Relaxed crystal structures

Y3Ni2Sn3 (Cmcm), relaxed in r2SCAN:
{"group": "Cmcm", "cell": {"a": 4.416, "b": 10.758, "c": 14.88}, "sites": [["Y", "4c", 0, 0.1416, 0.25], ["Y", "8f", 0, 0.42, 0.11], ["Ni", "8f", 0, 0.2952, 0.605], ["Sn", "4c", 0, 0.8445, 0.25], ["Sn", "8f", 0, 0.1328, 0.0373]]}

Ni2Pt3Si3 (Pbam), relaxed in r2SCAN:
{"group": "Pbam", "cell": {"a": 5.469, "b": 11.181, "c": 3.559}, "sites": [["Pt", "2a", 0, 0, 0], ["Pt", "4g", 0.336, 0.1999, 0], ["Ni", "4h", 0.1541, 0.3898, 0.5], ["Si", "2c", 0, 0.5, 0], ["Si", "4h", 0.0452, 0.1671, 0.5]]}

Ni2Rh3Si3 (Pbam), relaxed in r2SCAN:
{"group": "Pbam", "cell": {"a": 5.319, "b": 10.155, "c": 3.696}, "sites": [["Rh", "2a", 0, 0, 0], ["Rh", "4g", 0.3483, 0.2125, 0], ["Ni", "4h", 0.161, 0.3942, 0.5], ["Si", "2c", 0, 0.5, 0], ["Si", "4h", 0.0753, 0.1614, 0.5]]}

Ni2Ir3Pt3 (P4/mmm), relaxed in r2SCAN:
{"group": "P4/mmm", "cell": {"a": 2.724, "c": 14.877}, "sites": [["Pt", "1a", 0, 0, 0], ["Ni", "2h", 0.5, 0.5, 0.119], ["Pt", "2g", 0, 0, 0.2386], ["Ir", "2h", 0.5, 0.5, 0.3738], ["Ir", "1b", 0, 0, 0.5]]}

W3Ni2Ir3 (Amm2), relaxed in r2SCAN:
{"group": "Amm2", "cell": {"a": 4.32, "b": 5.43, "c": 9.462}, "sites": [["W", "2a", 0, 0, -0.0114], ["W", "2a", 0, 0, 0.5], ["Ni", "4d", 0, 0.2431, 0.2495], ["W", "2b", 0.5, 0, 0.3242], ["Ir", "2b", 0.5, 0, 0.8257], ["Ir", "4e", 0.5, 0.2521, 0.5846]]}

Ni2Ir3B3 (Imm2), relaxed in r2SCAN:
{"group": "Imm2", "cell": {"a": 2.763, "b": 3.261, "c": 18.345}, "sites": [["Ni", "2a", 0, 0, 0], ["Ni", "2b", 0, 0.5, 0.107], ["B", "2a", 0, 0, 0.5237], ["B", "2b", 0, 0.5, 0.5838], ["B", "2b", 0, 0.5, 0.2349], ["Ir", "2b", 0, 0.5, 0.6992], ["Ir", "2a", 0, 0, 0.8246], ["Ir", "2a", 0, 0, 0.4116]]}

Ni2Ir3Pt3 (P4/nmm), relaxed in r2SCAN:
{"group": "P4/nmm", "origin": 2, "cell": {"a": 2.722, "c": 29.795}, "sites": [["Pt", "2c", 0.25, 0.25, 0.035], ["Ni", "2c", 0.25, 0.25, 0.9062], ["Pt", "2c", 0.25, 0.25, 0.1535], ["Ni", "2c", 0.25, 0.25, 0.787], ["Pt", "2c", 0.25, 0.25, 0.2728], ["Ir", "2c", 0.25, 0.25, 0.6597], ["Ir", "2c", 0.25, 0.25, 0.4029], ["Ir", "2c", 0.25, 0.25, 0.5323]]}

Ni2Ir3Zn3 (P4/mmm), relaxed in r2SCAN:
{"group": "P4/mmm", "cell": {"a": 2.738, "c": 13.661}, "sites": [["Zn", "1a", 0, 0, 0], ["Ni", "2h", 0.5, 0.5, 0.1132], ["Zn", "2g", 0, 0, 0.2287], ["Ir", "2h", 0.5, 0.5, 0.3637], ["Ir", "1b", 0, 0, 0.5]]}

Ni2Ir3Zn3 (P4/mmm), relaxed in PBEsol:
{"group": "P4/mmm", "cell": {"a": 2.722, "c": 13.697}, "sites": [["Zn", "1a", 0, 0, 0], ["Ni", "2h", 0.5, 0.5, 0.1135], ["Zn", "2g", 0, 0, 0.2292], ["Ir", "2h", 0.5, 0.5, 0.3642], ["Ir", "1b", 0, 0, 0.5]]}

Ni2Ir3Ga3 (P4/mmm), relaxed in r2SCAN:
{"group": "P4/mmm", "cell": {"a": 2.771, "c": 13.567}, "sites": [["Ga", "1a", 0, 0, 0], ["Ni", "2h", 0.5, 0.5, 0.1126], ["Ga", "2g", 0, 0, 0.2297], ["Ir", "2h", 0.5, 0.5, 0.361], ["Ir", "1b", 0, 0, 0.5]]}

Ni2Ir3Zn3 (P4/mmm), relaxed in r2SCAN:
{"group": "P4/mmm", "cell": {"a": 2.739, "c": 27.249}, "sites": [["Ir", "1a", 0, 0, 0], ["Zn", "2h", 0.5, 0.5, 0.0651], ["Ni", "2g", 0, 0, 0.1227], ["Zn", "2h", 0.5, 0.5, 0.1791], ["Ni", "2g", 0, 0, 0.2355], ["Zn", "2h", 0.5, 0.5, 0.2935], ["Ir", "2g", 0, 0, 0.3612], ["Ir", "2h", 0.5, 0.5, 0.4295], ["Ir", "1b", 0, 0, 0.5]]}

Ni2Ir3Ge3 (Pbam), relaxed in PBEsol:
{"group": "Pbam", "cell": {"a": 5.362, "b": 10.5, "c": 3.85}, "sites": [["Ir", "2a", 0, 0, 0], ["Ir", "4g", 0.3398, 0.2141, 0], ["Ni", "4h", 0.1519, 0.3892, 0.5], ["Ge", "2c", 0, 0.5, 0], ["Ge", "4h", 0.0741, 0.157, 0.5]]}

Ni2Ir3Ga3 (R-3m), relaxed in r2SCAN:
{"group": "R-3m", "cell": {"a": 8.393, "c": 5.133}, "sites": [["Ni", "3a", 0, 0, 0], ["Ni", "3b", 0, 0, 0.5], ["Ir", "9d", 0.5, 0, 0.5], ["Ga", "9e", 0.5, 0, 0]]}

Ni2Ir3Zn3 (Cmmm), relaxed in r2SCAN:
{"group": "Cmmm", "cell": {"a": 7.667, "b": 7.332, "c": 3.701}, "sites": [["Zn", "2a", 0, 0, 0], ["Zn", "4h", 0.25, 0, 0.5], ["Ir", "2b", 0.5, 0, 0], ["Ir", "4e", 0.25, 0.25, 0], ["Ni", "4j", 0, 0.254, 0.5]]}

Ni2Ir3Zn3 (Amm2), relaxed in r2SCAN:
{"group": "Amm2", "cell": {"a": 4.205, "b": 5.544, "c": 9.022}, "sites": [["Zn", "2a", 0, 0, 0], ["Zn", "2a", 0, 0, 0.5066], ["Ni", "4d", 0, 0.2543, 0.2515], ["Zn", "2b", 0.5, 0, 0.3272], ["Ir", "2b", 0.5, 0, 0.8233], ["Ir", "4e", 0.5, 0.2557, 0.5789]]}
